Relaxed point defects in AlTaO4 (C2/m)

Each is one defect in a periodic cell, named by the atoms that it adds and removes. Nearby atoms may have rearranged, and its site needn't be the most stable one. Unless it was free, the lattice is the bulk crystal's, which may come from another functional.

Mn in place of one Al atom (Al15MnO64Ta16, charge +4, atomic moments summing to 3.7 μB), loosely relaxed in r2SCAN:
96
Lattice="1.9632 7.5566 -6.1511 1.9632 -7.5566 -6.1511 -10.1684 0 -6.1535" pbc="T T T"
Mn -4.417 0 -16.534
O -6.222 0 -16.218
O -4.302 0 -14.501
Al -3.937 -1.904 -14.246
Al -3.937 1.903 -14.246
O -5.893 -1.884 -14.117
O 0.167 -0.001 -14.124
O -5.892 1.883 -14.117
Ta -6.41 -3.766 -13.938
Ta -6.404 0 -13.925
Ta -6.41 3.765 -13.938
O -3.788 -1.907 -12.456
O 2.273 0 -12.477
O -3.788 1.907 -12.456
O -6.573 -3.784 -12.134
O -0.486 -1.89 -12.14
O -6.572 -0.001 -12.129
O -0.486 1.887 -12.14
O -6.573 3.782 -12.134
Ta -3.912 -5.644 -10.666
Ta -3.941 -1.891 -10.654
Ta 2.111 -0.001 -10.672
Ta -3.941 1.889 -10.653
Ta -3.912 5.643 -10.666
O -4.505 -3.795 -10.477
O 1.628 -1.888 -10.509
O -4.427 -0.001 -10.493
O 1.628 1.886 -10.508
O -4.505 3.794 -10.476
Al -6.432 -3.672 -10.342
Al -0.339 -1.895 -10.335
Al -6.384 -0.001 -10.328
Al -0.339 1.894 -10.336
Al -6.431 3.671 -10.341
O -6.038 -5.759 -10.085
O -2.137 -5.663 -10.055
O 0.042 -3.78 -10.116
O -6.034 -1.86 -10.099
O 0.048 -0.001 -10.124
O -6.034 1.859 -10.099
O 0.043 3.778 -10.114
O -2.137 5.662 -10.054
O -6.039 5.758 -10.084
O -8.222 -3.756 -10.042
O -2.151 -1.902 -10.042
O -8.219 0 -10.009
O -2.15 1.901 -10.041
O -8.221 3.756 -10.041
O -4.094 -5.673 -8.425
O -0.212 -5.671 -8.355
O -6.289 -3.784 -8.385
O 1.974 -3.77 -8.417
O -4.089 -1.893 -8.412
O -0.206 -1.888 -8.36
O 1.994 -0.001 -8.441
O -4.089 1.891 -8.411
O -0.206 1.887 -8.359
O -6.29 3.782 -8.386
O 1.975 3.768 -8.416
O -4.094 5.671 -8.424
O -0.212 5.67 -8.355
O -6.279 -0.001 -8.35
Al 0.162 -3.778 -8.124
Al -5.896 -1.887 -8.11
Al 0.17 -0.001 -8.136
Al -5.896 1.885 -8.11
Al 0.163 3.776 -8.125
O -1.791 -3.781 -7.96
O -1.787 -0.001 -7.96
O -1.792 3.78 -7.959
O -7.866 -1.877 -7.919
Ta -8.356 -0.001 -7.896
O -7.867 1.875 -7.917
Ta -2.305 -5.671 -7.797
Ta -2.299 -1.892 -7.806
Ta -2.299 1.89 -7.806
Ta -2.306 5.67 -7.798
O 0.312 -3.78 -6.32
O -5.737 -1.907 -6.313
O 0.336 -0.001 -6.33
O -5.737 1.907 -6.313
O 0.311 3.78 -6.321
O -2.435 -1.889 -5.99
O -2.434 1.885 -5.99
O -8.545 -0.001 -5.95
Ta 0.161 -3.775 -4.508
Ta 0.154 -0.002 -4.529
Ta 0.161 3.774 -4.508
O -6.419 -0.001 -4.378
O -0.335 -1.887 -4.348
O -0.335 1.885 -4.348
Al -2.287 -1.895 -4.184
Al -2.288 1.894 -4.184
O -1.913 -0.001 -3.974
O 0.012 -0.001 -2.258
Al -1.814 -0.001 -1.986

Mn in place of one Al atom (Al15MnO64Ta16, charge +2, atomic moments summing to 2 μB), loosely relaxed in r2SCAN:
96
Lattice="1.9632 7.5566 -6.1511 1.9632 -7.5566 -6.1511 -10.1684 0 -6.1535" pbc="T T T"
Mn -4.421 0 -16.524
O -6.224 0 -16.22
O -4.298 0 -14.506
Al -3.934 -1.906 -14.244
Al -3.934 1.904 -14.244
O -5.89 -1.882 -14.124
O 0.162 -0.001 -14.146
O -5.89 1.882 -14.125
Ta -6.414 -3.763 -13.945
Ta -6.412 0 -13.924
Ta -6.413 3.762 -13.945
O -3.797 -1.901 -12.454
O 2.264 -0.001 -12.478
O -3.797 1.901 -12.454
O -6.565 -3.781 -12.136
O -0.476 -1.891 -12.141
O -6.571 -0.001 -12.127
O -0.476 1.888 -12.141
O -6.565 3.78 -12.136
Ta -3.911 -5.644 -10.661
Ta 2.096 -0.001 -10.684
Ta -3.91 5.642 -10.662
Ta -3.937 -1.888 -10.647
Ta -3.936 1.886 -10.647
O -4.502 -3.793 -10.475
O 1.634 -1.887 -10.481
O -4.437 -0.001 -10.486
O 1.635 1.885 -10.481
O -4.502 3.792 -10.475
Al -6.432 -3.68 -10.341
Al -0.33 -1.898 -10.332
Al -6.386 -0.001 -10.326
Al -0.33 1.896 -10.332
Al -6.431 3.679 -10.341
O -6.043 -5.747 -10.087
O -2.14 -5.667 -10.077
O 0.048 -3.78 -10.11
O -6.039 -1.864 -10.092
O -2.151 -1.902 -10.066
O 0.053 -0.001 -10.124
O -6.039 1.863 -10.092
O -2.15 1.9 -10.066
O 0.048 3.778 -10.11
O -6.044 5.746 -10.086
O -2.14 5.666 -10.077
O -8.224 -3.756 -10.045
O -8.224 0 -10.007
O -8.224 3.755 -10.044
O -4.091 -5.672 -8.422
O -0.217 -5.671 -8.361
O -6.284 -3.785 -8.384
O 1.976 -3.77 -8.396
O -4.083 -1.894 -8.409
O -0.211 -1.888 -8.365
O -6.276 -0.001 -8.351
O 1.992 -0.002 -8.416
O -4.083 1.892 -8.409
O -0.211 1.886 -8.364
O -6.284 3.784 -8.384
O 1.976 3.768 -8.396
O -4.091 5.671 -8.423
O -0.217 5.669 -8.36
Al 0.153 -3.778 -8.131
Al -5.89 -1.888 -8.114
Al 0.157 -0.001 -8.14
Al -5.889 1.886 -8.114
Al 0.153 3.776 -8.131
O -1.795 -3.781 -7.99
O -1.789 -0.001 -7.993
O -1.795 3.779 -7.99
O -7.864 -1.879 -7.923
Ta -8.357 -0.001 -7.895
O -7.865 1.878 -7.921
Ta -2.292 -5.667 -7.788
Ta -2.286 -1.888 -7.79
Ta -2.286 1.887 -7.79
Ta -2.292 5.666 -7.789
O 0.305 -3.778 -6.322
O -5.747 -1.904 -6.313
O 0.328 -0.001 -6.328
O -5.747 1.903 -6.313
O 0.305 3.777 -6.321
O -2.427 -1.889 -5.99
O -8.535 0 -5.951
O -2.427 1.887 -5.99
Ta 0.15 -3.778 -4.523
Ta 0.139 -0.001 -4.537
Ta 0.15 3.775 -4.523
O -6.421 -0.001 -4.367
O -0.33 -1.887 -4.321
O -0.33 1.885 -4.321
Al -2.281 -1.896 -4.183
Al -2.281 1.894 -4.183
O -1.909 -0.001 -3.964
O 0.013 -0.001 -2.232
Al -1.824 -0.001 -1.991

Mn in place of one Al atom (Al15MnO64Ta16, atomic moments summing to 3.9 μB), relaxed in r2SCAN:
96
Lattice="1.9632 7.5566 -6.1511 1.9632 -7.5566 -6.1511 -10.1684 0 -6.1535" pbc="T T T"
Mn -4.476 -0.001 -16.493
O -6.365 -0.001 -16.182
O -4.315 -0.001 -14.545
Al -3.937 -1.914 -14.294
Al -3.937 1.913 -14.294
O -5.892 -1.883 -14.151
O -5.892 1.881 -14.151
O 0.165 -0.001 -14.145
Ta -6.432 0 -13.956
Ta -6.392 -3.775 -13.948
Ta -6.392 3.774 -13.948
O -3.798 -1.856 -12.485
O 2.253 -0.001 -12.48
O -3.798 1.855 -12.485
O -6.536 -3.757 -12.145
O -0.474 -1.888 -12.137
O -6.55 -0.001 -12.147
O -0.474 1.885 -12.137
O -6.536 3.755 -12.145
Ta -3.93 -5.658 -10.664
Ta -3.934 -1.878 -10.677
Ta 2.051 -0.001 -10.682
Ta -3.934 1.876 -10.677
Ta -3.93 5.656 -10.664
O -4.41 -3.749 -10.489
O 1.605 -1.899 -10.471
O -4.454 -0.001 -10.47
O 1.605 1.897 -10.471
O -4.41 3.747 -10.489
Al -6.383 -3.742 -10.334
Al -0.337 -1.902 -10.326
Al -6.395 -0.001 -10.336
Al -0.337 1.901 -10.326
Al -6.383 3.741 -10.334
O -5.976 -5.577 -10.089
O -2.14 -5.641 -10.05
O -8.211 -3.772 -10.062
O 0.039 -3.782 -10.099
O -6.028 -1.882 -10.105
O -2.149 -1.881 -10.06
O -8.221 -0.001 -10.056
O 0.016 -0.001 -10.1
O -6.028 1.88 -10.104
O -2.149 1.879 -10.06
O -8.211 3.771 -10.062
O 0.039 3.78 -10.099
O -5.976 5.576 -10.089
O -2.14 5.64 -10.05
O -4.078 -5.663 -8.391
O -0.206 -5.668 -8.352
O 1.981 -3.775 -8.397
O -4.088 -1.879 -8.401
O -0.219 -1.89 -8.352
O -6.284 -0.001 -8.356
O 1.942 -0.001 -8.369
O -4.088 1.877 -8.4
O -0.219 1.889 -8.352
O 1.981 3.773 -8.397
O -4.078 5.661 -8.391
O -0.206 5.667 -8.352
O -6.279 -3.759 -8.34
O -6.279 3.758 -8.34
Al 0.159 -3.778 -8.125
Al -5.907 -1.882 -8.124
Al 0.132 -0.001 -8.122
Al -5.907 1.881 -8.124
Al 0.159 3.777 -8.125
O -1.793 -3.777 -7.976
O -7.871 -1.887 -7.982
O -1.804 -0.001 -7.979
O -7.871 1.886 -7.982
O -1.793 3.776 -7.976
Ta -2.289 -5.667 -7.793
Ta -2.3 -1.891 -7.791
Ta -8.366 0 -7.831
Ta -2.3 1.891 -7.791
Ta -2.289 5.666 -7.793
O 0.309 -3.779 -6.315
O -5.762 -1.892 -6.319
O 0.284 -0.001 -6.313
O -5.763 1.891 -6.319
O 0.309 3.778 -6.315
O -2.441 -1.891 -5.986
O -8.538 -0.001 -6.015
O -2.442 1.889 -5.986
Ta 0.162 -3.779 -4.51
Ta 0.146 -0.001 -4.513
Ta 0.162 3.777 -4.51
O -0.34 -1.892 -4.321
O -6.289 -0.001 -4.325
O -0.34 1.89 -4.321
Al -2.292 -1.896 -4.176
Al -2.292 1.894 -4.176
O -1.926 -0.001 -3.956
O 0.007 -0.001 -2.256
Al -1.814 -0.001 -1.984

Mn in place of one Al atom (Al15MnO64Ta16, charge -2, atomic moments summing to 4 μB), loosely relaxed in r2SCAN:
96
Lattice="1.9632 7.5566 -6.1511 1.9632 -7.5566 -6.1511 -10.1684 0 -6.1535" pbc="T T T"
Mn -4.307 0.001 -16.615
O -6.345 0 -16.169
Al -3.955 -1.881 -14.272
O -4.319 0 -14.349
Al -3.955 1.88 -14.271
O -5.907 -1.906 -14.143
O 0.171 -0.001 -14.141
O -5.907 1.905 -14.143
Ta -6.379 0 -13.982
Ta -6.386 -3.788 -13.936
Ta -6.386 3.788 -13.936
O -3.798 -1.918 -12.465
O 2.279 -0.001 -12.486
O -3.798 1.918 -12.464
O -0.461 -1.892 -12.152
O -6.538 -0.001 -12.169
O -0.461 1.89 -12.152
O -6.527 -3.781 -12.13
O -6.527 3.781 -12.13
Ta -3.986 -5.658 -10.659
Ta -3.929 -1.88 -10.663
Ta 2.104 -0.001 -10.672
Ta -3.929 1.879 -10.662
Ta -3.985 5.657 -10.659
O 1.622 -1.9 -10.476
O -4.46 -0.001 -10.477
O 1.622 1.898 -10.476
O -4.419 -3.702 -10.423
Al -6.397 0 -10.366
O -4.419 3.701 -10.422
Al -6.37 -3.732 -10.31
Al -0.326 -1.89 -10.346
Al -0.326 1.888 -10.346
Al -6.37 3.731 -10.311
O -8.239 -0.001 -10.155
O -8.209 -3.762 -10.066
O 0.046 -3.771 -10.101
O -6.041 -1.869 -10.106
O 0.022 -0.001 -10.106
O -6.042 1.868 -10.106
O -8.209 3.76 -10.066
O 0.046 3.769 -10.101
O -2.142 -5.558 -9.992
O -5.985 -5.54 -10.038
O -2.136 -1.871 -10.049
O -2.136 1.87 -10.049
O -5.985 5.539 -10.038
O -2.142 5.555 -9.992
O -4.097 -5.658 -8.356
O -0.191 -5.662 -8.353
O 1.984 -3.782 -8.399
O -4.09 -1.854 -8.379
O -0.205 -1.889 -8.356
O -6.292 0 -8.379
O 1.957 -0.001 -8.388
O -4.09 1.852 -8.379
O -0.205 1.887 -8.356
O 1.984 3.78 -8.399
O -4.096 5.656 -8.356
O -0.191 5.66 -8.354
O -6.29 -3.743 -8.316
O -6.29 3.742 -8.316
Al 0.153 -0.001 -8.152
Al 0.162 -3.775 -8.126
Al -5.92 -1.871 -8.122
Al -5.919 1.87 -8.121
Al 0.162 3.773 -8.126
O -7.888 -1.889 -8.039
O -1.796 -0.001 -7.989
O -7.888 1.888 -8.036
O -1.776 -3.76 -7.944
Ta -8.393 -0.001 -7.919
O -1.775 3.759 -7.943
Ta -2.296 -5.663 -7.83
Ta -2.296 -1.886 -7.788
Ta -2.296 1.885 -7.788
Ta -2.296 5.662 -7.83
O 0.329 -3.774 -6.314
O -5.826 -1.893 -6.326
O 0.256 -0.001 -6.347
O -5.824 1.892 -6.325
O 0.329 3.773 -6.314
O -8.703 -0.004 -6.177
O -2.46 -1.878 -5.983
O -2.46 1.875 -5.982
Ta 0.166 -3.778 -4.508
Ta 0.114 -0.001 -4.544
Ta 0.166 3.775 -4.508
O -0.359 -1.895 -4.345
O -0.359 1.893 -4.345
Al -2.33 -1.904 -4.171
O -6.005 -0.001 -4.242
Al -2.33 1.902 -4.171
O -1.964 -0.001 -3.973
O -0.028 -0.001 -2.348
Al -1.821 -0.001 -1.985

Mn in place of one Al atom (Al15MnO64Ta16, charge -1, atomic moments summing to 4.8 μB), loosely relaxed in r2SCAN:
96
Lattice="1.9632 7.5566 -6.1511 1.9632 -7.5566 -6.1511 -10.1684 0 -6.1535" pbc="T T T"
Mn -4.481 -0.001 -16.587
O -6.407 0 -16.15
O -4.331 -0.001 -14.35
Al -3.943 -1.866 -14.278
Al -3.943 1.865 -14.278
O -5.906 -1.899 -14.145
O 0.169 -0.001 -14.146
O -5.906 1.897 -14.145
Ta -6.407 0 -13.961
Ta -6.382 -3.782 -13.94
Ta -6.382 3.781 -13.941
O -3.782 -1.918 -12.467
O 2.258 0 -12.481
O -3.781 1.917 -12.467
O -6.54 -0.001 -12.15
O -6.517 -3.784 -12.134
O -0.474 -1.886 -12.132
O -0.474 1.884 -12.132
O -6.517 3.783 -12.134
Ta -3.936 -5.663 -10.653
Ta -3.93 -1.885 -10.67
Ta 2.05 -0.001 -10.67
Ta -3.93 1.883 -10.67
Ta -3.937 5.66 -10.653
O -4.394 -3.744 -10.458
O 1.597 -1.905 -10.468
O -4.444 -0.001 -10.486
O 1.596 1.903 -10.468
O -4.394 3.743 -10.459
Al -6.384 -0.001 -10.354
Al -6.367 -3.755 -10.317
Al -0.336 -1.905 -10.322
Al -0.336 1.904 -10.322
Al -6.367 3.753 -10.317
O -5.945 -5.567 -10.059
O -8.204 -3.781 -10.07
O 0.037 -3.783 -10.094
O -6.018 -1.887 -10.111
O -8.225 -0.001 -10.148
O 0.001 -0.001 -10.094
O -6.018 1.885 -10.111
O -8.204 3.779 -10.069
O 0.037 3.781 -10.094
O -5.945 5.565 -10.059
O -2.139 -5.606 -10.034
O -2.144 -1.885 -10.046
O -2.145 1.883 -10.046
O -2.139 5.605 -10.034
O -4.073 -5.678 -8.368
O -0.201 -5.669 -8.352
O 1.986 -3.785 -8.397
O -4.09 -1.874 -8.386
O -6.273 -0.001 -8.388
O 1.933 -0.001 -8.36
O -4.09 1.872 -8.386
O 1.986 3.783 -8.397
O -4.073 5.676 -8.368
O -0.201 5.668 -8.352
O -6.276 -3.763 -8.33
O -0.218 -1.894 -8.349
O -0.218 1.893 -8.349
O -6.276 3.761 -8.331
Al 0.164 -3.781 -8.122
Al -5.913 -1.884 -8.123
Al 0.135 -0.001 -8.137
Al -5.913 1.882 -8.123
Al 0.164 3.78 -8.122
O -1.788 -3.776 -7.96
O -7.861 -1.895 -8.035
O -1.813 -0.001 -7.986
O -7.861 1.893 -8.033
O -1.788 3.775 -7.96
Ta -8.377 -0.001 -7.921
Ta -2.287 -5.668 -7.789
Ta -2.299 -1.891 -7.788
Ta -2.299 1.89 -7.788
Ta -2.287 5.667 -7.789
O 0.316 -3.784 -6.312
O -5.787 -1.891 -6.315
O 0.239 0 -6.337
O -5.787 1.89 -6.315
O 0.316 3.783 -6.312
O -8.678 -0.004 -6.183
O -2.452 -1.891 -5.984
O -2.452 1.889 -5.984
Ta 0.169 -3.782 -4.504
Ta 0.127 -0.001 -4.535
Ta 0.169 3.78 -4.504
O -0.349 -1.897 -4.339
O -6.191 -0.001 -4.31
O -0.349 1.895 -4.339
Al -2.3 -1.898 -4.174
Al -2.3 1.897 -4.174
O -1.955 -0.001 -3.972
O -0.017 0 -2.34
Al -1.81 -0.001 -1.982

Mn in place of one Al atom (Al15MnO64Ta16, charge +1, atomic moments summing to 2.9 μB), loosely relaxed in r2SCAN:
96
Lattice="1.9632 7.5566 -6.1511 1.9632 -7.5566 -6.1511 -10.1684 0 -6.1535" pbc="T T T"
Mn -4.406 -0.001 -16.465
O -6.238 -0.001 -16.207
O -4.288 -0.001 -14.511
Al -3.938 -1.918 -14.265
Al -3.937 1.916 -14.265
O -5.885 -1.881 -14.135
O 0.163 -0.001 -14.142
O -5.885 1.88 -14.135
Ta -6.405 -3.776 -13.952
Ta -6.405 3.775 -13.952
Ta -6.412 0 -13.929
O -3.797 -1.887 -12.466
O 2.26 -0.001 -12.472
O -3.797 1.885 -12.466
O -6.55 -3.769 -12.146
O -0.476 -1.89 -12.141
O -6.559 -0.001 -12.132
O -0.476 1.888 -12.141
O -6.55 3.766 -12.146
Ta -3.929 -5.642 -10.666
Ta -3.94 -1.883 -10.658
Ta 2.107 -0.001 -10.676
Ta -3.94 1.881 -10.658
Ta -3.929 5.64 -10.666
O -4.468 -3.779 -10.479
O 1.629 -1.887 -10.476
O -4.445 -0.001 -10.479
O 1.629 1.885 -10.476
O -4.468 3.777 -10.479
Al -6.417 -3.729 -10.343
Al -0.33 -1.893 -10.33
Al -6.4 -0.001 -10.323
Al -0.33 1.892 -10.33
Al -6.417 3.727 -10.343
O -6.04 -5.676 -10.103
O -2.149 -5.67 -10.072
O -8.223 -3.772 -10.058
O 0.041 -3.779 -10.106
O -6.032 -1.877 -10.102
O -2.151 -1.889 -10.065
O 0.051 -0.001 -10.113
O -6.032 1.875 -10.102
O -2.151 1.888 -10.065
O -8.223 3.77 -10.058
O 0.041 3.777 -10.106
O -6.04 5.674 -10.103
O -2.149 5.669 -10.072
O -8.222 -0.001 -10.026
O -4.089 -5.667 -8.415
O -0.218 -5.669 -8.358
O -6.279 -3.777 -8.372
O 1.976 -3.774 -8.398
O -4.088 -1.887 -8.405
O -0.213 -1.888 -8.359
O 1.985 -0.001 -8.403
O -4.088 1.885 -8.405
O -0.213 1.886 -8.359
O -6.279 3.775 -8.371
O 1.976 3.773 -8.398
O -4.089 5.665 -8.415
O -0.218 5.668 -8.358
O -6.28 -0.001 -8.348
Al 0.154 -3.777 -8.13
Al -5.905 -1.885 -8.125
Al 0.155 -0.001 -8.128
Al -5.905 1.883 -8.125
Al 0.154 3.776 -8.13
O -1.799 -3.779 -7.99
O -7.863 -1.888 -7.966
O -1.792 -0.001 -7.985
O -7.863 1.886 -7.966
O -1.799 3.778 -7.99
Ta -2.292 -5.666 -7.79
Ta -2.293 -1.889 -7.792
Ta -8.362 -0.001 -7.816
Ta -2.293 1.888 -7.792
Ta -2.292 5.666 -7.79
O 0.301 -3.778 -6.321
O -5.759 -1.891 -6.316
O 0.32 -0.001 -6.317
O -5.759 1.889 -6.316
O 0.301 3.778 -6.321
O -2.437 -1.889 -5.99
O -8.502 -0.001 -5.973
O -2.437 1.887 -5.99
Ta 0.153 -3.778 -4.519
Ta 0.154 -0.001 -4.517
Ta 0.153 3.776 -4.519
O -0.337 -1.888 -4.321
O -6.417 -0.001 -4.324
O -0.337 1.887 -4.321
Al -2.286 -1.892 -4.181
Al -2.286 1.89 -4.181
O -1.917 -0.001 -3.956
O 0.014 -0.001 -2.231
Al -1.815 -0.001 -1.985
